Relaxed structures: Fm-3m BaSe(100) on P3121 GeO2(10-11)

5 cells of BaSe(100) on 3 of GeO2(10-11), with [01-3] along [1-10-1]; the film is strained by +0.0% and −4.2% in the plane and +0.9% along its normal. The learned potential PET-MAD placed the film on the substrate, for up to three pairs of terminations. DFT then relaxed up to 6 Å on each side of the interface, with the rest of the substrate held and the rest of the film rigid, and the same atoms of each slab alone.

The interface (30 Ba, 54 Ge, 108 O and 30 Se atoms), relaxed in r2SCAN+rVV10:
222
Lattice="-7.3912 -7.081 0 7.3912 -7.081 0 0 0 51.84" pbc="T T F"
O 1.524 -12.235 6.665
O -0.94 -5.154 6.665
O 3.988 -5.154 6.665
O -0.445 -10.129 7.374
O -2.909 -3.048 7.374
O 2.019 -3.048 7.374
Ge 0.605 -11.501 7.815
Ge -1.859 -4.419 7.815
Ge 3.069 -4.419 7.815
O -2.608 -8.377 7.96
O 2.32 -8.377 7.96
O -0.144 -1.296 7.96
Ge -1.002 -8.905 8.412
Ge 3.925 -8.905 8.412
Ge 1.462 -1.824 8.412
O -5.106 -7.354 8.51
O -0.179 -7.354 8.51
O 4.749 -7.354 8.51
O -0.537 -12.542 8.821
Ge -3.435 -7.1 8.764
Ge 1.492 -7.1 8.764
Ge 6.42 -7.1 8.764
O -3 -5.461 8.821
O 1.927 -5.461 8.821
O 1.402 -10.815 9.301
O -1.062 -3.733 9.301
O 3.866 -3.734 9.301
O -1.032 -9.365 10.122
O 3.895 -9.365 10.122
O 1.431 -2.284 10.122
O -3.124 -7.446 10.718
O 1.803 -7.446 10.718
O 6.731 -7.446 10.718
Ge 1.156 -11.416 10.894
Ge -1.308 -4.335 10.894
Ge 3.62 -4.335 10.894
O -5.387 -5.863 11.193
O -0.46 -5.863 11.193
O 4.468 -5.863 11.193
Ge -2.12 -8.883 11.356
Ge 2.807 -8.883 11.356
Ge 0.343 -1.802 11.356
O -0.425 -11.698 11.58
O -2.889 -4.617 11.58
O 2.039 -4.617 11.58
Ge -3.773 -6.081 11.782
Ge 1.154 -6.081 11.782
Ge 6.082 -6.081 11.782
O -3.201 -10.109 11.926
O 1.726 -10.109 11.926
O -0.737 -3.028 11.926
O -1.168 -8.378 12.713
O 3.76 -8.378 12.713
O 1.296 -1.297 12.713
O -3.632 -6.617 13.424
O 1.296 -6.617 13.424
O 6.223 -6.617 13.424
O 1.726 -11.968 14.211
O -0.737 -4.887 14.211
O 4.19 -4.887 14.211
Ge -1.364 -8.863 14.386
Ge 3.564 -8.863 14.386
Ge 1.1 -1.782 14.386
O -0.559 -10.393 14.675
O -3.022 -3.312 14.675
O 1.905 -3.312 14.675
Ge -4.664 -6.212 14.771
Ge 0.264 -6.212 14.771
Ge 5.191 -6.212 14.771
O -3.022 -9.112 14.867
O 1.905 -9.112 14.867
O -0.559 -2.031 14.867
Ge 1.1 -10.642 15.156
Ge -1.364 -3.561 15.156
Ge 3.564 -3.561 15.156
O -5.665 -7.537 15.331
O -0.737 -7.537 15.331
O 4.19 -7.537 15.331
O -1.168 -12.887 16.118
O -3.632 -5.806 16.118
O 1.296 -5.806 16.118
O 1.296 -11.127 16.829
O -1.168 -4.046 16.829
O 3.76 -4.046 16.829
O -0.737 -9.396 17.616
O 4.19 -9.396 17.616
O 1.726 -2.315 17.616
Ge -3.827 -6.292 17.791
Ge 1.1 -6.292 17.791
Ge 6.027 -6.292 17.791
O -3.022 -7.822 18.081
O 1.905 -7.822 18.081
O -0.559 -0.74 18.081
Ge 0.264 -10.721 18.176
Ge -2.2 -3.64 18.176
Ge 2.727 -3.64 18.176
O -5.486 -6.54 18.272
O -0.559 -6.54 18.272
O 4.369 -6.54 18.272
Ge -6.291 -8.07 18.562
Ge -1.364 -8.07 18.562
Ge 3.564 -8.07 18.562
O -0.737 -12.047 18.737
O -3.201 -4.966 18.737
O 1.726 -4.966 18.737
O -3.632 -10.316 19.523
O 1.296 -10.316 19.523
O -1.168 -3.235 19.523
O -1.168 -8.555 20.235
O 3.76 -8.555 20.235
O 1.296 -1.474 20.235
O -3.081 -6.841 20.912
O 1.715 -6.816 21.039
O 6.565 -6.813 21.034
Ge 1.115 -10.82 21.19
Ge -1.347 -3.731 21.201
Ge 3.542 -3.672 21.201
O -5.456 -5.275 21.363
O 4.34 -5.19 21.531
Ge 0.209 -1.046 21.544
Ge -2.151 -8.159 21.61
Ge 2.711 -8.151 21.566
O -0.544 -5.236 21.596
O 1.881 -3.943 21.642
O -0.525 -11.072 21.722
O -3.01 -3.997 21.654
Ge -3.803 -5.549 21.831
Ge -1.403 -12.562 22.013
Ge 1.135 -5.484 22.016
O 1.752 -9.496 22.137
O -0.729 -2.395 22.134
O -3.202 -9.447 22.16
O -1.006 -7.917 22.914
O 3.792 -7.731 22.872
O -6.255 -7.579 22.909
O -3.635 -6.245 23.415
O 1.463 -5.974 23.652
O 6.082 -5.91 23.692
O 1.975 -11.387 24.35
Ge 3.859 -8.278 24.506
Ge -6.155 -8.123 24.547
Ge -1.043 -8.238 24.628
O 2.209 -2.493 24.567
O -2.565 -2.633 24.652
O -0.269 -4.151 24.844
Ge -4.308 -5.595 24.893
O 4.237 -4.156 25.113
O -0.234 -9.713 25.203
Ge 0.699 -5.591 25.192
Ge 5.351 -5.509 25.239
O 2.31 -8.681 25.272
O -2.632 -8.439 25.326
Ge 1.428 -10.229 25.527
O -0.453 -6.885 25.515
O -5.438 -6.847 25.52
O -0.226 -1.371 25.466
Ge -3.813 -9.714 25.631
O 4.418 -7.008 25.594
Ge -1.163 -2.917 25.665
O -3.104 -5.157 25.98
O -0.825 -12.283 26.384
O 1.784 -5.492 26.491
Ba 0.058 -14.059 27.84
Se 1.807 -10.943 27.751
Se -4.361 -9.007 27.835
Ba 2.856 -7.835 27.798
Se -1.476 -2.887 27.977
Ba -1.287 -10.175 28.055
Ba -2.798 -5.983 28.183
Ba 1.462 -4.52 28.73
Se -0.079 -7.331 28.865
Se 4.559 -5.606 28.933
Se -7.149 -7.244 31.575
Se -2.895 -5.753 31.722
Ba 1.581 -11.415 31.865
Se -1.344 -10.067 31.903
Ba -4.246 -8.656 31.897
Se 3.091 -8.649 31.887
Ba 0.117 -7.245 31.932
Ba 4.603 -5.832 31.94
Ba -1.397 -2.918 31.871
Se 1.554 -4.334 31.975
Se 1.603 -11.453 35.19
Ba -1.353 -10.037 35.19
Se -4.31 -8.621 35.19
Ba 3.081 -8.621 35.19
Se 0.125 -7.205 35.19
Ba -2.832 -5.788 35.19
Se 4.56 -5.788 35.19
Ba 1.603 -4.372 35.19
Se -1.353 -2.956 35.19
Ba 0.125 -0.124 35.19
Ba 1.603 -11.453 38.525
Se -1.353 -10.037 38.525
Ba -4.31 -8.621 38.525
Se 3.081 -8.621 38.525
Ba 0.125 -7.205 38.525
Se -2.832 -5.788 38.525
Ba 4.56 -5.788 38.525
Se 1.603 -4.372 38.525
Ba -1.353 -2.956 38.525
Se 0.125 -0.124 38.525
Se 1.599 -11.447 41.86
Ba -1.358 -10.032 41.863
Se -4.314 -8.615 41.86
Ba 3.076 -8.616 41.863
Se 0.121 -7.199 41.86
Ba -2.837 -5.784 41.863
Se 4.555 -5.782 41.86
Ba 1.598 -4.367 41.863
Se -1.358 -2.95 41.86
Ba 0.12 -0.119 41.863
Ba 1.597 -11.449 45.121
Se -1.36 -10.031 45.14
Ba -4.316 -8.617 45.121
Se 3.075 -8.615 45.14
Ba 0.119 -7.2 45.121
Se -2.838 -5.783 45.14
Ba 4.554 -5.784 45.121
Se 1.597 -4.367 45.14
Ba -1.359 -2.952 45.121
Se 0.118 -0.118 45.14

The strained slab of Fm-3m BaSe(100) alone (30 Ba and 30 Se atoms), relaxed in r2SCAN+rVV10:
60
Lattice="-7.3912 -7.081 0 7.3912 -7.081 0 0 0 30.24" pbc="T T F"
Se 1.596 -11.447 6.834
Se -4.319 -8.614 6.837
Se 0.118 -7.199 6.835
Se 4.553 -5.781 6.837
Se -1.361 -2.95 6.836
Ba -1.36 -10.032 6.857
Ba 3.074 -8.614 6.857
Ba -2.842 -5.783 6.854
Ba 1.593 -4.366 6.858
Ba 0.116 -0.118 6.858
Ba 1.595 -11.446 10.117
Se -1.364 -10.029 10.121
Ba -4.32 -8.615 10.118
Se 3.071 -8.611 10.122
Ba 0.114 -7.196 10.116
Se -2.842 -5.779 10.122
Ba 4.549 -5.78 10.119
Se 1.592 -4.363 10.121
Ba -1.364 -2.948 10.117
Se 0.115 -0.114 10.122
Se 1.593 -11.446 13.456
Ba -1.364 -10.03 13.456
Se -4.321 -8.613 13.456
Ba 3.071 -8.613 13.456
Se 0.114 -7.197 13.456
Ba -2.842 -5.781 13.456
Se 4.549 -5.781 13.456
Ba 1.593 -4.365 13.456
Se -1.364 -2.949 13.456
Ba 0.114 -0.116 13.456
Ba 1.593 -11.446 16.791
Se -1.364 -10.03 16.791
Ba -4.321 -8.613 16.791
Se 3.071 -8.613 16.791
Ba 0.114 -7.197 16.791
Se -2.842 -5.781 16.791
Ba 4.549 -5.781 16.791
Se 1.593 -4.365 16.791
Ba -1.364 -2.949 16.791
Se 0.114 -0.116 16.791
Se 1.588 -11.44 20.126
Ba -1.369 -10.025 20.129
Se -4.325 -8.607 20.126
Ba 3.066 -8.609 20.129
Se 0.11 -7.191 20.126
Ba -2.847 -5.776 20.129
Se 4.545 -5.775 20.126
Ba 1.587 -4.36 20.129
Se -1.368 -2.943 20.126
Ba 0.109 -0.111 20.129
Ba 1.587 -11.441 23.387
Se -1.371 -10.024 23.406
Ba -4.326 -8.609 23.387
Se 3.064 -8.608 23.406
Ba 0.108 -7.193 23.387
Se -2.849 -5.775 23.406
Ba 4.543 -5.777 23.387
Se 1.586 -4.359 23.406
Ba -1.37 -2.944 23.387
Se 0.108 -0.111 23.406
